Relaxed surfaces of ZnSe3B4 (P-43m)

Miller indices refer to the conventional cell with roughly a = 4.9 Å. A slab's termination, or an adsorbate's site, needn't be the most stable one. Unless it was free, the lattice is the bulk crystal's, which may come from another functional.

A (311) slab (28 B, 21 Se and 7 Zn atoms), relaxed in r2SCAN with the first 24 atoms held:
56
Lattice="6.8629 0 0 3.4314 11.3808 0 0 0 25.6454" pbc="T T F"
Se 1.716 1.552 11.36
Se 5.147 1.552 11.36
Zn 3.431 7.242 11.36
Se 6.863 7.242 11.36
B 6.863 9.364 11.633
B 3.431 9.207 11.707
B 1.629 3.647 11.781
B 5.234 3.647 11.781
Se 3.431 4.138 12.823
Zn 6.863 4.138 12.823
Se 5.147 9.829 12.823
Se 8.579 9.829 12.823
B 3.431 6.26 13.096
B 1.802 0.543 13.244
B 5.061 0.543 13.244
B 6.863 6.103 13.17
Zn 3.431 1.035 14.286
Se 6.863 1.035 14.286
Se 5.147 6.725 14.286
Se 8.579 6.725 14.286
B 3.431 2.999 14.633
B 6.863 3.156 14.559
B 5.061 8.82 14.707
B 8.665 8.82 14.707
Se 6.358 10.458 6.008
B 7.504 10.864 7.519
Zn 5.419 0.953 7.897
B 6.035 10.122 7.874
Se 5.184 7.487 8.423
Se 3.26 2.272 8.511
B 6.868 2.088 8.763
B 4.954 9.373 8.813
B 3.446 4.172 8.907
B 6.864 3.598 9.194
Zn 6.889 10.505 9.833
B 0.372 1.004 9.873
Se 5.166 4.627 9.934
Se 1.706 4.676 9.913
Se 3.511 10.275 9.905
B 3.435 1.137 10.257
B 5.088 6.706 10.28
B 8.622 6.602 10.609
B 7.797 11.167 15.533
Se 5.151 3.551 15.728
Se 6.915 9.239 15.663
B 9.434 11.052 15.741
Se 1.743 3.607 15.777
Zn 3.495 9.304 15.929
B 5.205 5.524 16.052
B 8.562 5.674 16.139
Se 3.516 5.964 17.139
Zn 6.908 6.432 17.149
B 4.204 7.832 17.119
Se 5.052 0.479 17.272
B 5.674 7.886 17.86
Se 4.462 9.301 18.461

A (311) slab (28 B, 21 Se and 7 Zn atoms), relaxed in r2SCAN with the first 24 atoms held:
56
Lattice="6.8629 0 0 3.4314 11.3808 0 0 0 25.6454" pbc="T T F"
Se 1.716 1.552 11.36
Se 5.147 1.552 11.36
Zn 3.431 7.242 11.36
Se 6.863 7.242 11.36
B 6.863 9.364 11.633
B 3.431 9.207 11.707
B 1.629 3.647 11.781
B 5.234 3.647 11.781
Se 3.431 4.138 12.823
Zn 6.863 4.138 12.823
Se 5.147 9.829 12.823
Se 8.579 9.829 12.823
B 3.431 6.26 13.096
B 1.802 0.543 13.244
B 5.061 0.543 13.244
B 6.863 6.103 13.17
Zn 3.431 1.035 14.286
Se 6.863 1.035 14.286
Se 5.147 6.725 14.286
Se 8.579 6.725 14.286
B 3.431 2.999 14.633
B 6.863 3.156 14.559
B 5.061 8.82 14.707
B 8.665 8.82 14.707
Se 6.296 10.514 6.015
B 7.496 10.856 7.503
Zn 5.433 0.934 7.853
B 6.021 10.147 7.888
Se 5.157 7.528 8.44
Se 3.241 2.27 8.501
B 6.822 2.108 8.783
B 3.433 4.167 8.926
B 4.95 9.42 8.858
B 6.853 3.628 9.172
Zn 6.883 10.495 9.837
Se 5.161 4.635 9.93
Se 1.694 4.694 9.905
Se 3.459 10.29 9.93
B 7.077 1.063 9.994
B 3.429 1.135 10.229
B 5.091 6.717 10.287
B 8.619 6.614 10.602
B 7.8 11.088 15.639
Se 5.154 3.554 15.737
Se 6.797 9.056 15.73
B 9.124 10.071 15.693
Se 1.711 3.592 15.772
B 5.117 5.557 16.039
B 8.517 5.649 16.153
Zn 3.848 8.945 16.41
Se 3.453 5.792 17.202
Zn 6.83 6.385 17.173
Se 8.92 11.074 17.355
B 4.251 7.635 17.866
B 5.845 7.254 18.669
Se 4.549 7.778 19.896

A (100) slab (12 B, 9 Se and 3 Zn atoms), relaxed in r2SCAN:
24
Lattice="4.8528 0 0 0 4.8528 0 0 0 28.4984" pbc="T T F"
Se 2.426 0 6.166
B 1.62 0.103 7.942
B 3.232 4.749 7.942
Zn 0 0 9.25
Se 2.426 2.426 9.535
B 1.2 1.159 10.566
B 3.653 3.693 10.566
Se 0 2.426 11.838
Se 2.426 0 11.859
B 3.68 1.187 13.104
B 1.173 3.665 13.104
Zn 0 0 14.249
Se 2.426 2.426 14.249
B 1.187 1.173 15.394
B 3.665 3.68 15.394
Se 0 2.426 16.639
Se 2.426 0 16.66
B 3.693 1.2 17.932
B 1.159 3.653 17.932
Se 2.426 2.426 18.963
Zn 0 0 19.248
B 4.749 1.62 20.556
B 0.103 3.232 20.556
Se 0 2.426 22.333

A (211) slab (24 B, 18 Se and 6 Zn atoms), relaxed in r2SCAN with the first 20 atoms held:
48
Lattice="6.8629 0 0 0 8.4053 0 0 0 25.8269" pbc="T T F"
Se 1.716 2.802 10.932
Se 5.147 2.802 10.932
B 1.629 4.938 10.982
B 5.234 4.938 10.982
B 3.431 7.74 11.823
Zn 0 5.604 11.923
Se 3.431 5.604 11.923
B 0 7.599 11.923
Se 1.716 0 12.913
Se 5.147 0 12.913
B 1.802 2.137 12.963
B 5.061 2.137 12.963
B 0 4.938 13.804
Se 0 2.802 13.904
Zn 3.431 2.802 13.904
B 3.431 4.797 13.904
Se 1.716 5.604 14.895
Se 5.147 5.604 14.895
B 1.629 7.74 14.945
B 5.234 7.74 14.945
Se 1.51 8.173 6.947
B 1.453 1.689 7.273
B 3.026 4.935 7.397
Zn 6.858 2.932 7.728
Se 3.218 2.731 7.879
B 6.581 4.791 8.254
Se 4.873 5.691 8.84
B 1.6 7.632 8.892
B 4.589 0.902 8.957
Se 1.503 5.556 8.956
B 5.043 7.703 9.074
B 6.025 1.726 9.238
B 3.479 2.05 9.874
Se 6.773 8.287 9.943
Zn 3.158 8.302 9.967
B 0.001 2.118 15.849
B 3.403 2.07 15.822
Zn 0.041 0.105 15.898
Se 3.418 8.332 15.872
B 5.121 4.742 16.826
Se 5.135 2.743 16.874
Se 1.672 2.789 16.906
B 1.74 4.864 16.862
B 6.125 7.283 17.391
Zn 3.366 5.749 17.733
Se 6.817 5.4 17.765
B 4.639 7.24 18.116
Se 5.829 0.116 18.941

A (221) slab (28 B, 21 Se and 7 Zn atoms), relaxed in r2SCAN with the first 20 atoms held:
56
Lattice="6.8629 0 0 3.4314 10.2943 0 0 0 24.8384" pbc="T T F"
Se 3.431 2.288 10.589
Zn 6.863 2.288 10.589
B 3.431 8.55 10.892
B 6.863 8.492 11.055
Se 5.147 9.722 11.398
Se 8.579 9.722 11.398
B 5.234 5.777 11.823
B 8.492 5.777 11.823
Se 3.431 6.863 12.207
Zn 6.863 6.863 12.207
B 6.863 2.831 12.509
B 3.431 2.773 12.672
Se 1.716 4.003 13.016
Se 5.147 4.003 13.016
B 1.802 0.058 13.44
B 5.061 0.058 13.44
Zn 3.431 1.144 13.824
Se 6.863 1.144 13.824
B 6.863 7.406 14.127
B 3.431 7.348 14.29
Zn 3.431 0.955 6.044
B 3.431 2.787 7.215
B 1.848 2.44 7.253
B 5.015 2.44 7.253
Se 6.863 3.486 7.285
B 6.863 9.877 7.611
B 3.431 9.903 8.285
Se 1.686 0.698 8.365
Se 5.177 0.698 8.365
Zn 3.431 7.993 8.732
Se 6.863 8.072 8.903
B 5.111 7.014 8.968
B 8.614 7.014 8.968
B 6.863 4.034 9.457
Se 5.145 5.172 9.749
Se 8.581 5.172 9.749
B 1.705 1.225 10.373
B 5.158 1.225 10.373
Se 5.149 8.595 14.637
Se 8.577 8.595 14.637
B 1.786 4.547 15.039
B 5.077 4.547 15.039
Zn 3.431 5.633 15.437
Se 6.863 5.666 15.395
B 3.431 1.737 15.767
B 6.863 1.756 15.855
Se 1.663 2.915 16.3
Se 5.2 2.915 16.3
B 5.19 9.269 16.688
B 8.535 9.269 16.688
Zn 3.431 10.242 16.8
Se 3.431 0.035 17.148
B 3.431 6.665 17.082
B 6.863 6.51 17.228
Se 5.213 7.521 17.875
Se 8.513 7.521 17.875
